Relaxed structures from a DFT study of these cases:
- a 2-atom In cluster on bare monoclinic HfO2(-111)
- a single In adatom on bare monoclinic HfO2(-111)
- a 3-atom In cluster on bare monoclinic HfO2(-111)
- a 4-atom In cluster on bare monoclinic HfO2(-111)
- a 5-atom In cluster on bare monoclinic HfO2(-111)
- a 6-atom In cluster on bare monoclinic HfO2(-111)

They can include metastable forms and reference structures, such as a clean host or a free molecule. Learned potentials proposed many of the starting structures, and made any amorphous part.

A slab (Hf36In4O72), relaxed in r2SCAN+rVV10 with the first 36 atoms held:
112
Lattice="11.8704 0 0 -4.9449 11.0328 0 0 0 27.3" pbc="T T F"
O 7.924 3.174 2
O 2.319 6.852 2
O -3.286 10.529 2
O 10.59 0.416 2.448
O 4.985 4.093 2.448
O -0.62 7.771 2.448
O 4.385 0.5 2.553
O -1.22 4.177 2.553
O 5.045 7.855 2.553
O 8.164 0.628 2.949
Hf 9.442 2.306 2.904
O 2.559 4.306 2.949
Hf 3.837 5.984 2.904
O -3.046 7.983 2.949
Hf -1.768 9.662 2.904
O 1.771 1.988 3.136
O 8.036 5.665 3.136
O 2.431 9.343 3.136
Hf 3.79 2.556 3.16
Hf -1.815 6.234 3.16
Hf 4.451 9.911 3.16
Hf 6.25 0.095 3.445
Hf 0.579 0.316 3.425
Hf 0.645 3.772 3.445
Hf 6.844 3.994 3.425
Hf 6.91 7.45 3.445
Hf 1.239 7.671 3.425
O 5.826 2.098 3.943
O 0.221 5.776 3.943
O 6.486 9.454 3.943
O -0.571 2.208 4.154
O 5.695 5.886 4.154
O 0.09 9.564 4.154
O 8.513 3.06 4.492
O 2.908 6.738 4.492
O -2.697 10.416 4.492
O 3.737 2.909 5.135
O -1.868 6.584 5.122
O 4.396 10.248 5.137
O 6.645 0.178 5.502
O 1.036 3.848 5.496
O 7.291 7.537 5.497
O 0.232 0.268 5.737
O 6.494 3.943 5.73
O 0.883 7.623 5.732
Hf 5.48 2.028 6.029
Hf -0.11 5.7 6.038
Hf 6.134 9.383 6.046
O 4.21 0.433 6.175
O -1.389 4.102 6.18
O 4.868 7.78 6.216
Hf -0.281 2.244 6.276
Hf 5.977 5.926 6.271
Hf 0.377 9.603 6.273
Hf 8.546 3.528 6.48
Hf 2.916 7.189 6.51
Hf -2.67 10.901 6.5
O 9.644 1.671 6.582
O 4.048 5.351 6.583
O -1.563 9.037 6.591
Hf -2.836 7.445 6.722
Hf 8.384 0.068 6.759
Hf 2.758 3.777 6.763
O 8.034 5.514 7.03
O 1.77 1.851 7.058
O 2.422 9.181 7.058
O 7.221 1.925 7.279
O 1.614 5.599 7.263
O -3.994 9.281 7.282
O 4.514 2.881 7.645
O -1.139 6.534 7.616
O 5.179 10.229 7.664
O -0.255 2.733 8.281
O 6.051 6.414 8.287
O 0.417 10.149 8.27
O 8.831 3.594 8.604
O -2.375 10.93 8.62
O 3.243 7.208 8.656
O -3.182 7.365 8.824
O 8.038 0.016 8.85
O 2.438 3.715 8.867
Hf 1.421 1.803 9.338
Hf 7.609 2.015 9.323
Hf 7.734 5.423 9.261
Hf 2.045 9.14 9.313
Hf -3.605 9.371 9.328
O 0.813 7.505 9.401
Hf 1.99 5.703 9.456
O 0.222 0.131 9.587
Hf 4.487 3.211 9.611
O 6.506 3.797 9.63
Hf -1.156 6.916 9.579
Hf 5.132 10.658 9.676
O 0.054 5.177 9.785
Hf 5.054 7.18 9.83
O 5.717 1.475 9.867
Hf -1.178 3.492 9.872
O 6.375 8.828 9.941
Hf -0.533 10.837 9.873
O 9.476 1.65 10.208
O 4.024 5.234 10.198
O -1.743 8.97 10.215
O 3.277 1.681 10.327
O -2.353 5.366 10.329
O 3.929 9.039 10.257
O 0.339 2.626 10.769
O 6.668 6.255 10.784
O 0.976 9.923 10.768
In 2.916 6.23 12.33
In 5.126 9.426 12.549
In 6.134 6.228 12.857
In 4.347 7.288 14.694

A slab (Hf36In4O72), relaxed in r2SCAN+rVV10 with the first 36 atoms held:
112
Lattice="11.8704 0 0 -4.9449 11.0328 0 0 0 27.3" pbc="T T F"
O 7.924 3.174 2
O 2.319 6.852 2
O -3.286 10.529 2
O 10.59 0.416 2.448
O 4.985 4.093 2.448
O -0.62 7.771 2.448
O 4.385 0.5 2.553
O -1.22 4.177 2.553
O 5.045 7.855 2.553
O 8.164 0.628 2.949
Hf 9.442 2.306 2.904
O 2.559 4.306 2.949
Hf 3.837 5.984 2.904
O -3.046 7.983 2.949
Hf -1.768 9.662 2.904
O 1.771 1.988 3.136
O 8.036 5.665 3.136
O 2.431 9.343 3.136
Hf 3.79 2.556 3.16
Hf -1.815 6.234 3.16
Hf 4.451 9.911 3.16
Hf 6.25 0.095 3.445
Hf 0.579 0.316 3.425
Hf 0.645 3.772 3.445
Hf 6.844 3.994 3.425
Hf 6.91 7.45 3.445
Hf 1.239 7.671 3.425
O 5.826 2.098 3.943
O 0.221 5.776 3.943
O 6.486 9.454 3.943
O -0.571 2.208 4.154
O 5.695 5.886 4.154
O 0.09 9.564 4.154
O 8.513 3.06 4.492
O 2.908 6.738 4.492
O -2.697 10.416 4.492
O 3.732 2.903 5.137
O -1.865 6.582 5.122
O 4.402 10.254 5.127
O 6.637 0.186 5.495
O 1.037 3.845 5.502
O 7.297 7.541 5.498
O 0.232 0.271 5.734
O 6.492 3.947 5.741
O 0.879 7.621 5.734
Hf 5.478 2.034 6.029
Hf -0.102 5.697 6.038
Hf 6.145 9.377 6.031
O 4.212 0.429 6.18
O -1.388 4.103 6.176
O 4.873 7.787 6.199
Hf -0.282 2.247 6.278
Hf 5.975 5.933 6.303
Hf 0.371 9.598 6.264
Hf 8.541 3.54 6.485
Hf 2.925 7.187 6.499
Hf -2.669 10.897 6.497
O 9.644 1.675 6.577
O 4.044 5.35 6.577
O -1.56 9.027 6.594
Hf 8.376 0.093 6.724
Hf -2.836 7.435 6.725
Hf 2.763 3.78 6.777
O 8.037 5.516 7.038
O 2.425 9.193 7.019
O 1.762 1.837 7.072
O 7.218 1.927 7.277
O 1.629 5.602 7.264
O -3.99 9.287 7.278
O -1.137 6.506 7.623
O 5.181 10.246 7.637
O 4.513 2.868 7.653
O -0.268 2.742 8.292
O 6.028 6.402 8.305
O 0.432 10.129 8.274
O 8.829 3.57 8.605
O 3.269 7.307 8.636
O -2.354 10.91 8.619
O 8.048 0.009 8.808
O -3.173 7.38 8.822
O 2.413 3.691 8.866
Hf 2.11 9.101 9.22
Hf 1.455 1.794 9.318
Hf 7.619 1.997 9.329
Hf 7.679 5.447 9.28
O 0.816 7.499 9.33
Hf -3.601 9.367 9.325
Hf 2.028 5.731 9.456
O 0.237 0.146 9.615
Hf 4.489 3.183 9.623
Hf -1.15 6.917 9.576
Hf 5.147 10.626 9.596
O 6.521 3.769 9.686
O 5.738 1.425 9.883
Hf -1.221 3.494 9.866
O 0.089 5.179 9.896
O 4.105 5.208 9.945
Hf 5.035 7.204 9.948
O 6.352 8.864 9.861
Hf -0.51 10.795 9.876
O 9.499 1.623 10.216
O -1.721 8.961 10.226
O 3.283 1.622 10.314
O -2.35 5.358 10.264
O 3.919 9.154 10.371
O 0.388 2.648 10.786
O 6.682 6.314 10.797
O 1.044 9.836 10.783
In 3.345 5.747 12.186
In 0.638 4.344 12.47
In 2.451 8.801 12.488
In 6.338 5.307 12.813

A slab (Hf36In4O72), relaxed in r2SCAN+rVV10 with the first 36 atoms held:
112
Lattice="11.8704 0 0 -4.9449 11.0328 0 0 0 27.3" pbc="T T F"
O 7.924 3.174 2
O 2.319 6.852 2
O -3.286 10.529 2
O 10.59 0.416 2.448
O 4.985 4.093 2.448
O -0.62 7.771 2.448
O 4.385 0.5 2.553
O -1.22 4.177 2.553
O 5.045 7.855 2.553
O 8.164 0.628 2.949
Hf 9.442 2.306 2.904
O 2.559 4.306 2.949
Hf 3.837 5.984 2.904
O -3.046 7.983 2.949
Hf -1.768 9.662 2.904
O 1.771 1.988 3.136
O 8.036 5.665 3.136
O 2.431 9.343 3.136
Hf 3.79 2.556 3.16
Hf -1.815 6.234 3.16
Hf 4.451 9.911 3.16
Hf 6.25 0.095 3.445
Hf 0.579 0.316 3.425
Hf 0.645 3.772 3.445
Hf 6.844 3.994 3.425
Hf 6.91 7.45 3.445
Hf 1.239 7.671 3.425
O 5.826 2.098 3.943
O 0.221 5.776 3.943
O 6.486 9.454 3.943
O -0.571 2.208 4.154
O 5.695 5.886 4.154
O 0.09 9.564 4.154
O 8.513 3.06 4.492
O 2.908 6.738 4.492
O -2.697 10.416 4.492
O 3.739 2.895 5.129
O -1.871 6.584 5.133
O 4.404 10.265 5.126
O 6.638 0.185 5.499
O 1.033 3.856 5.494
O 7.303 7.532 5.503
O 0.228 0.267 5.733
O 6.496 3.946 5.732
O 0.884 7.62 5.739
Hf 5.487 2.02 6.031
Hf -0.124 5.704 6.027
Hf 6.151 9.382 6.048
O 4.213 0.433 6.2
O -1.397 4.108 6.168
O 4.875 7.78 6.172
Hf -0.291 2.24 6.268
Hf 5.981 5.924 6.269
Hf 0.378 9.605 6.291
Hf 8.539 3.546 6.49
Hf 2.935 7.221 6.488
Hf -2.673 10.875 6.5
O 9.65 1.677 6.603
O 4.04 5.347 6.571
O -1.561 9.029 6.59
Hf 8.383 0.071 6.744
Hf 2.77 3.765 6.728
Hf -2.841 7.45 6.765
O 1.767 1.834 7.041
O 2.431 9.195 7.031
O 8.024 5.522 7.063
O 7.22 1.929 7.276
O 1.612 5.594 7.273
O -3.975 9.288 7.278
O 4.517 2.887 7.644
O -1.101 6.53 7.646
O 5.136 10.189 7.641
O -0.218 2.805 8.262
O 6.005 6.423 8.279
O 0.422 10.088 8.286
O 8.834 3.578 8.604
O 3.231 7.227 8.591
O -2.346 10.98 8.667
O 8.038 0.025 8.844
O 2.439 3.684 8.822
O -3.186 7.379 8.862
O 0.154 0.157 9.336
Hf 1.436 1.767 9.257
Hf 7.602 2.026 9.319
Hf 7.695 5.492 9.333
Hf 2.01 5.676 9.322
Hf 2.058 9.136 9.319
Hf -3.556 9.409 9.401
Hf 4.479 3.276 9.604
O 6.492 3.837 9.624
Hf -1.106 6.855 9.615
O 0.906 7.441 9.622
Hf 5.098 10.593 9.642
Hf -1.216 3.47 9.836
Hf 5.035 7.167 9.838
O 5.689 1.524 9.858
O 0.128 5.102 9.885
O 6.382 8.851 9.865
Hf -0.492 10.873 9.938
O -1.533 8.879 10.009
O 9.459 1.653 10.211
O 3.891 5.304 10.217
O -2.336 5.319 10.305
O 3.928 9.003 10.267
O 3.253 1.792 10.383
O 0.266 2.456 10.78
O 6.619 6.354 10.791
O 1.059 9.978 10.767
In -0.077 0.62 12.233
In 6.952 8.371 12.352
In -1.806 8.938 12.355
In 2.762 0.794 12.62

A slab (Hf36In4O72), relaxed in r2SCAN+rVV10 with the first 36 atoms held:
112
Lattice="11.8704 0 0 -4.9449 11.0328 0 0 0 27.3" pbc="T T F"
O 7.924 3.174 2
O 2.319 6.852 2
O -3.286 10.529 2
O 10.59 0.416 2.448
O 4.985 4.093 2.448
O -0.62 7.771 2.448
O 4.385 0.5 2.553
O -1.22 4.177 2.553
O 5.045 7.855 2.553
O 8.164 0.628 2.949
Hf 9.442 2.306 2.904
O 2.559 4.306 2.949
Hf 3.837 5.984 2.904
O -3.046 7.983 2.949
Hf -1.768 9.662 2.904
O 1.771 1.988 3.136
O 8.036 5.665 3.136
O 2.431 9.343 3.136
Hf 3.79 2.556 3.16
Hf -1.815 6.234 3.16
Hf 4.451 9.911 3.16
Hf 6.25 0.095 3.445
Hf 0.579 0.316 3.425
Hf 0.645 3.772 3.445
Hf 6.844 3.994 3.425
Hf 6.91 7.45 3.445
Hf 1.239 7.671 3.425
O 5.826 2.098 3.943
O 0.221 5.776 3.943
O 6.486 9.454 3.943
O -0.571 2.208 4.154
O 5.695 5.886 4.154
O 0.09 9.564 4.154
O 8.513 3.06 4.492
O 2.908 6.738 4.492
O -2.697 10.416 4.492
O 3.732 2.906 5.135
O -1.866 6.578 5.123
O 4.4 10.252 5.13
O 6.64 0.181 5.498
O 1.035 3.844 5.499
O 7.296 7.538 5.496
O 0.234 0.271 5.731
O 6.493 3.946 5.736
O 0.884 7.621 5.736
Hf 5.478 2.031 6.031
Hf -0.102 5.696 6.036
Hf 6.145 9.376 6.03
O 4.214 0.431 6.18
O -1.388 4.104 6.187
O 4.87 7.788 6.203
Hf -0.285 2.242 6.273
Hf 5.973 5.931 6.288
Hf 0.383 9.596 6.276
Hf 8.541 3.531 6.477
Hf 2.92 7.198 6.513
Hf -2.666 10.899 6.491
O 9.641 1.671 6.573
O 4.047 5.352 6.584
O -1.559 9.03 6.59
Hf 8.37 0.076 6.739
Hf -2.831 7.443 6.722
Hf 2.765 3.78 6.771
O 8.034 5.511 7.038
O 2.432 9.186 7.045
O 1.763 1.842 7.067
O 7.221 1.926 7.278
O 1.622 5.598 7.263
O -3.986 9.284 7.269
O 4.513 2.873 7.649
O -1.119 6.531 7.625
O 5.192 10.253 7.639
O -0.269 2.713 8.291
O 6.042 6.436 8.29
O 0.425 10.117 8.273
O 8.836 3.576 8.599
O -2.378 10.928 8.606
O 3.245 7.255 8.663
O 8.046 0.013 8.825
O -3.169 7.37 8.815
O 2.417 3.69 8.868
Hf 1.458 1.775 9.309
Hf 7.618 1.998 9.329
Hf 7.709 5.443 9.25
Hf 2.081 9.133 9.341
Hf -3.591 9.367 9.319
Hf 2.022 5.703 9.451
O 0.835 7.485 9.455
O 0.24 0.137 9.645
Hf 4.495 3.186 9.628
Hf -1.143 6.913 9.584
Hf 5.146 10.61 9.601
O 6.532 3.787 9.665
Hf -1.225 3.483 9.843
O 0.068 5.154 9.846
O 6.381 8.843 9.849
O 5.731 1.453 9.856
Hf 5.046 7.222 9.886
Hf -0.515 10.812 9.875
O 4.118 5.209 9.979
O 9.497 1.627 10.216
O -1.731 8.96 10.211
O 3.272 1.639 10.317
O -2.355 5.356 10.282
O 3.961 9.098 10.289
O 0.379 2.643 10.791
O 6.681 6.298 10.788
O 0.987 9.913 10.773
In 3.213 5.658 12.204
In 0.622 4.181 12.508
In 6.202 5.175 12.576
In 4.422 4.984 14.818

A slab (Hf36In4O72), relaxed in r2SCAN+rVV10 with the first 36 atoms held:
112
Lattice="11.8704 0 0 -4.9449 11.0328 0 0 0 27.3" pbc="T T F"
O 7.924 3.174 2
O 2.319 6.852 2
O -3.286 10.529 2
O 10.59 0.416 2.448
O 4.985 4.093 2.448
O -0.62 7.771 2.448
O 4.385 0.5 2.553
O -1.22 4.177 2.553
O 5.045 7.855 2.553
O 8.164 0.628 2.949
Hf 9.442 2.306 2.904
O 2.559 4.306 2.949
Hf 3.837 5.984 2.904
O -3.046 7.983 2.949
Hf -1.768 9.662 2.904
O 1.771 1.988 3.136
O 8.036 5.665 3.136
O 2.431 9.343 3.136
Hf 3.79 2.556 3.16
Hf -1.815 6.234 3.16
Hf 4.451 9.911 3.16
Hf 6.25 0.095 3.445
Hf 0.579 0.316 3.425
Hf 0.645 3.772 3.445
Hf 6.844 3.994 3.425
Hf 6.91 7.45 3.445
Hf 1.239 7.671 3.425
O 5.826 2.098 3.943
O 0.221 5.776 3.943
O 6.486 9.454 3.943
O -0.571 2.208 4.154
O 5.695 5.886 4.154
O 0.09 9.564 4.154
O 8.513 3.06 4.492
O 2.908 6.738 4.492
O -2.697 10.416 4.492
O 3.734 2.905 5.134
O -1.87 6.576 5.122
O 4.397 10.246 5.132
O 6.639 0.18 5.501
O 1.032 3.84 5.496
O 7.296 7.538 5.497
O 0.231 0.266 5.73
O 6.494 3.944 5.74
O 0.883 7.624 5.734
Hf 5.477 2.034 6.035
Hf -0.101 5.697 6.036
Hf 6.141 9.375 6.032
O 4.215 0.43 6.185
O -1.386 4.102 6.201
O 4.871 7.786 6.212
Hf -0.29 2.24 6.264
Hf 5.978 5.931 6.291
Hf 0.382 9.597 6.278
Hf 8.541 3.526 6.484
Hf 2.919 7.195 6.515
Hf -2.664 10.891 6.484
O 9.635 1.668 6.561
O 4.052 5.352 6.582
O -1.563 9.034 6.584
Hf 8.368 0.074 6.744
Hf -2.831 7.441 6.725
Hf 2.768 3.787 6.766
O 1.76 1.841 7.049
O 8.04 5.508 7.043
O 2.428 9.185 7.051
O 1.627 5.597 7.245
O 7.219 1.925 7.286
O -3.985 9.284 7.275
O -1.116 6.553 7.614
O 5.188 10.252 7.643
O 4.505 2.869 7.652
O -0.28 2.667 8.291
O 6.05 6.431 8.292
O 0.414 10.098 8.284
O 8.841 3.569 8.613
O -2.379 10.948 8.612
O 3.23 7.249 8.666
O 8.036 0.009 8.83
O -3.167 7.361 8.823
O 2.414 3.68 8.859
Hf 1.445 1.755 9.248
Hf 7.614 1.997 9.339
Hf 7.715 5.436 9.262
Hf 2.079 9.121 9.341
Hf -3.596 9.364 9.324
Hf 2.006 5.694 9.465
O 0.831 7.479 9.493
O 0.236 0.127 9.643
Hf 4.482 3.197 9.635
Hf -1.144 6.895 9.58
Hf 5.139 10.603 9.608
O 6.524 3.783 9.66
O 0.047 5.133 9.723
O 5.702 1.456 9.858
Hf -1.191 3.48 9.857
Hf 5.044 7.206 9.887
O 6.379 8.835 9.853
Hf -0.513 10.798 9.89
O 4.127 5.217 9.963
O 9.489 1.612 10.229
O -1.736 8.968 10.21
O -2.347 5.345 10.316
O 3.956 9.086 10.292
O 3.219 1.66 10.386
O 0.395 2.63 10.786
O 6.678 6.289 10.789
O 0.991 9.919 10.779
In 3.099 5.554 12.201
In 1.85 2.472 12.594
In 6.131 5.152 12.552
In 4.396 5.046 14.797

A slab (Hf36In4O72), relaxed in PBEsol with the first 36 atoms held:
112
Lattice="11.8704 0 0 -4.9449 11.0328 0 0 0 27.3" pbc="T T F"
O 7.924 3.174 2
O 2.319 6.852 2
O -3.286 10.529 2
O 10.59 0.416 2.448
O 4.985 4.093 2.448
O -0.62 7.771 2.448
O 4.385 0.5 2.553
O -1.22 4.177 2.553
O 5.045 7.855 2.553
O 8.164 0.628 2.949
Hf 9.442 2.306 2.904
O 2.559 4.306 2.949
Hf 3.837 5.984 2.904
O -3.046 7.983 2.949
Hf -1.768 9.662 2.904
O 1.771 1.988 3.136
O 8.036 5.665 3.136
O 2.431 9.343 3.136
Hf 3.79 2.556 3.16
Hf -1.815 6.234 3.16
Hf 4.451 9.911 3.16
Hf 6.25 0.095 3.445
Hf 0.579 0.316 3.425
Hf 0.645 3.772 3.445
Hf 6.844 3.994 3.425
Hf 6.91 7.45 3.445
Hf 1.239 7.671 3.425
O 5.826 2.098 3.943
O 0.221 5.776 3.943
O 6.486 9.454 3.943
O -0.571 2.208 4.154
O 5.695 5.886 4.154
O 0.09 9.564 4.154
O 8.513 3.06 4.492
O 2.908 6.738 4.492
O -2.697 10.416 4.492
O 3.729 2.898 5.136
O -1.865 6.578 5.122
O 4.399 10.249 5.128
O 6.633 0.185 5.494
O 1.034 3.844 5.5
O 7.294 7.541 5.497
O 0.234 0.269 5.73
O 6.494 3.945 5.736
O 0.881 7.618 5.73
Hf 5.474 2.029 6.022
Hf -0.105 5.691 6.032
Hf 6.141 9.371 6.024
O 4.209 0.425 6.183
O -1.392 4.1 6.176
O 4.87 7.784 6.2
Hf -0.282 2.248 6.275
Hf 5.977 5.934 6.301
Hf 0.373 9.598 6.262
Hf 8.535 3.537 6.484
Hf 2.919 7.183 6.499
Hf -2.674 10.894 6.496
O 9.643 1.675 6.577
O 4.044 5.349 6.572
O -1.56 9.027 6.593
Hf 8.374 0.093 6.727
Hf -2.837 7.436 6.726
Hf 2.762 3.782 6.778
O 8.031 5.515 7.042
O 2.418 9.19 7.025
O 1.756 1.836 7.072
O 7.218 1.923 7.274
O 1.629 5.599 7.263
O -3.99 9.285 7.273
O 4.512 2.869 7.645
O -1.139 6.508 7.615
O 5.179 10.246 7.629
O -0.265 2.751 8.289
O 6.019 6.392 8.307
O 0.432 10.122 8.274
O 8.823 3.569 8.605
O 3.268 7.303 8.632
O -2.36 10.911 8.617
O 8.045 0.003 8.807
O -3.177 7.375 8.819
O 2.414 3.689 8.862
Hf 2.11 9.091 9.224
Hf 1.454 1.789 9.312
Hf 7.618 1.994 9.324
Hf 7.675 5.44 9.278
O 0.812 7.492 9.337
Hf -3.601 9.366 9.319
Hf 2.029 5.731 9.455
O 0.234 0.142 9.607
Hf 4.486 3.178 9.615
Hf -1.155 6.913 9.568
Hf 5.146 10.623 9.587
O 6.518 3.762 9.694
O 5.736 1.422 9.883
Hf -1.221 3.489 9.862
O 0.088 5.18 9.907
O 4.105 5.205 9.941
Hf 5.035 7.202 9.947
O 6.352 8.864 9.86
Hf -0.511 10.79 9.869
O 9.495 1.619 10.21
O -1.724 8.956 10.219
O 3.285 1.618 10.306
O -2.349 5.355 10.259
O 3.926 9.152 10.37
O 0.377 2.63 10.781
O 6.686 6.32 10.793
O 1.036 9.834 10.782
In 3.343 5.742 12.181
In 0.631 4.353 12.45
In 2.442 8.768 12.477
In 6.321 5.324 12.815

A slab (Hf36In4O72), relaxed in rev-vdW-DF2 with the first 36 atoms held:
112
Lattice="11.8704 0 0 -4.9449 11.0328 0 0 0 27.3" pbc="T T F"
O 7.924 3.174 2
O 2.319 6.852 2
O -3.286 10.529 2
O 10.59 0.416 2.448
O 4.985 4.093 2.448
O -0.62 7.771 2.448
O 4.385 0.5 2.553
O -1.22 4.177 2.553
O 5.045 7.855 2.553
O 8.164 0.628 2.949
Hf 9.442 2.306 2.904
O 2.559 4.306 2.949
Hf 3.837 5.984 2.904
O -3.046 7.983 2.949
Hf -1.768 9.662 2.904
O 1.771 1.988 3.136
O 8.036 5.665 3.136
O 2.431 9.343 3.136
Hf 3.79 2.556 3.16
Hf -1.815 6.234 3.16
Hf 4.451 9.911 3.16
Hf 6.25 0.095 3.445
Hf 0.579 0.316 3.425
Hf 0.645 3.772 3.445
Hf 6.844 3.994 3.425
Hf 6.91 7.45 3.445
Hf 1.239 7.671 3.425
O 5.826 2.098 3.943
O 0.221 5.776 3.943
O 6.486 9.454 3.943
O -0.571 2.208 4.154
O 5.695 5.886 4.154
O 0.09 9.564 4.154
O 8.513 3.06 4.492
O 2.908 6.738 4.492
O -2.697 10.416 4.492
O -1.867 6.581 5.137
O 4.395 10.251 5.143
O 3.725 2.901 5.152
O 6.639 0.188 5.508
O 1.04 3.845 5.515
O 7.3 7.543 5.511
O 0.231 0.266 5.75
O 6.49 3.943 5.756
O 0.878 7.616 5.752
Hf 5.474 2.032 6.042
Hf 6.142 9.374 6.045
Hf -0.104 5.693 6.055
O 4.207 0.425 6.202
O -1.394 4.098 6.195
O 4.868 7.783 6.221
Hf -0.281 2.248 6.3
Hf 5.977 5.935 6.327
Hf 0.374 9.6 6.287
Hf 8.533 3.531 6.505
Hf 2.917 7.178 6.523
Hf -2.677 10.888 6.517
O 9.642 1.67 6.599
O 4.042 5.343 6.595
O -1.561 9.022 6.617
Hf 8.372 0.084 6.756
Hf 2.759 3.772 6.81
Hf -2.838 7.427 6.754
O 1.755 1.832 7.103
O 8.031 5.512 7.069
O 2.418 9.187 7.057
O 7.21 1.918 7.314
O 1.621 5.595 7.308
O -3.998 9.279 7.314
O 4.515 2.856 7.688
O -1.139 6.492 7.66
O 5.183 10.238 7.673
O -0.273 2.739 8.332
O 6.017 6.391 8.347
O 0.422 10.117 8.318
O 8.825 3.566 8.641
O 3.267 7.303 8.675
O -2.359 10.907 8.654
O 2.412 3.682 8.914
O -3.178 7.368 8.865
O 3.1 11.03 8.854
Hf 7.669 5.438 9.331
Hf 2.105 9.091 9.281
Hf 1.449 1.787 9.37
Hf 7.614 1.989 9.377
O 0.807 7.491 9.396
Hf -3.605 9.359 9.374
Hf 2.027 5.724 9.518
Hf -1.16 6.903 9.626
Hf 5.142 10.618 9.645
O 0.231 0.138 9.668
Hf 4.484 3.169 9.67
O 6.517 3.759 9.765
O 5.734 1.411 9.94
Hf -1.229 3.482 9.92
O 6.349 8.856 9.92
Hf -0.522 10.782 9.931
O 0.084 5.17 9.974
O 4.107 5.196 10.004
Hf 5.027 7.194 10.011
O 9.485 1.617 10.29
O -2.362 5.345 10.342
O -1.734 8.949 10.299
O 3.274 1.61 10.387
O 3.918 9.147 10.442
O 1.029 9.826 10.849
O 0.374 2.624 10.85
O 6.69 6.317 10.86
In 3.341 5.74 12.275
In 0.604 4.322 12.589
In 2.447 8.818 12.597
In 6.371 5.347 12.937

A slab (Hf36In4O72), relaxed in PBEsol with the first 36 atoms held:
112
Lattice="11.8704 0 0 -4.9449 11.0328 0 0 0 27.3" pbc="T T F"
O 7.924 3.174 2
O 2.319 6.852 2
O -3.286 10.529 2
O 10.59 0.416 2.448
O 4.985 4.093 2.448
O -0.62 7.771 2.448
O 4.385 0.5 2.553
O -1.22 4.177 2.553
O 5.045 7.855 2.553
O 8.164 0.628 2.949
Hf 9.442 2.306 2.904
O 2.559 4.306 2.949
Hf 3.837 5.984 2.904
O -3.046 7.983 2.949
Hf -1.768 9.662 2.904
O 1.771 1.988 3.136
O 8.036 5.665 3.136
O 2.431 9.343 3.136
Hf 3.79 2.556 3.16
Hf -1.815 6.234 3.16
Hf 4.451 9.911 3.16
Hf 6.25 0.095 3.445
Hf 0.579 0.316 3.425
Hf 0.645 3.772 3.445
Hf 6.844 3.994 3.425
Hf 6.91 7.45 3.445
Hf 1.239 7.671 3.425
O 5.826 2.098 3.943
O 0.221 5.776 3.943
O 6.486 9.454 3.943
O -0.571 2.208 4.154
O 5.695 5.886 4.154
O 0.09 9.564 4.154
O 8.513 3.06 4.492
O 2.908 6.738 4.492
O -2.697 10.416 4.492
O 3.73 2.901 5.135
O -1.868 6.573 5.123
O 4.398 10.247 5.13
O 6.636 0.182 5.497
O 1.032 3.844 5.498
O 7.293 7.538 5.495
O 0.234 0.269 5.727
O 6.495 3.945 5.732
O 0.885 7.619 5.731
Hf 5.473 2.027 6.026
Hf -0.105 5.691 6.03
Hf 6.14 9.371 6.024
O 4.211 0.428 6.182
O -1.392 4.101 6.187
O 4.866 7.785 6.204
Hf -0.284 2.243 6.271
Hf 5.974 5.932 6.286
Hf 0.384 9.597 6.272
Hf 8.535 3.527 6.478
Hf 2.914 7.194 6.512
Hf -2.672 10.896 6.491
O 9.64 1.671 6.573
O 4.046 5.352 6.578
O -1.56 9.03 6.587
Hf 8.369 0.078 6.741
Hf -2.831 7.444 6.725
Hf 2.765 3.781 6.774
O 8.027 5.51 7.043
O 2.426 9.185 7.046
O 1.756 1.841 7.068
O 7.22 1.923 7.274
O 1.621 5.595 7.261
O -3.987 9.28 7.265
O 4.511 2.875 7.644
O -1.118 6.533 7.619
O 5.188 10.251 7.632
O -0.267 2.724 8.287
O 6.033 6.429 8.293
O 0.424 10.115 8.27
O 8.829 3.576 8.6
O -2.384 10.927 8.606
O 3.241 7.254 8.66
O 8.042 0.008 8.823
O -3.174 7.366 8.813
O 2.416 3.688 8.864
Hf 7.704 5.437 9.249
Hf 1.455 1.771 9.303
Hf 7.617 1.996 9.323
Hf 2.077 9.125 9.335
Hf -3.592 9.366 9.313
Hf 2.023 5.702 9.449
O 0.831 7.479 9.462
O 0.235 0.133 9.635
Hf 4.49 3.182 9.624
Hf -1.149 6.91 9.577
Hf 5.142 10.606 9.592
O 6.528 3.78 9.674
Hf -1.226 3.479 9.842
O 5.73 1.45 9.861
O 0.068 5.155 9.859
Hf 5.043 7.221 9.886
O 6.378 8.844 9.852
Hf -0.515 10.808 9.868
O 4.115 5.206 9.973
O 9.492 1.623 10.209
O -1.734 8.956 10.202
O 3.271 1.634 10.309
O -2.355 5.353 10.275
O 3.959 9.095 10.285
O 0.369 2.625 10.788
O 6.682 6.306 10.785
O 0.982 9.908 10.768
In 3.202 5.678 12.199
In 0.615 4.205 12.487
In 6.175 5.19 12.579
In 4.399 5.013 14.82
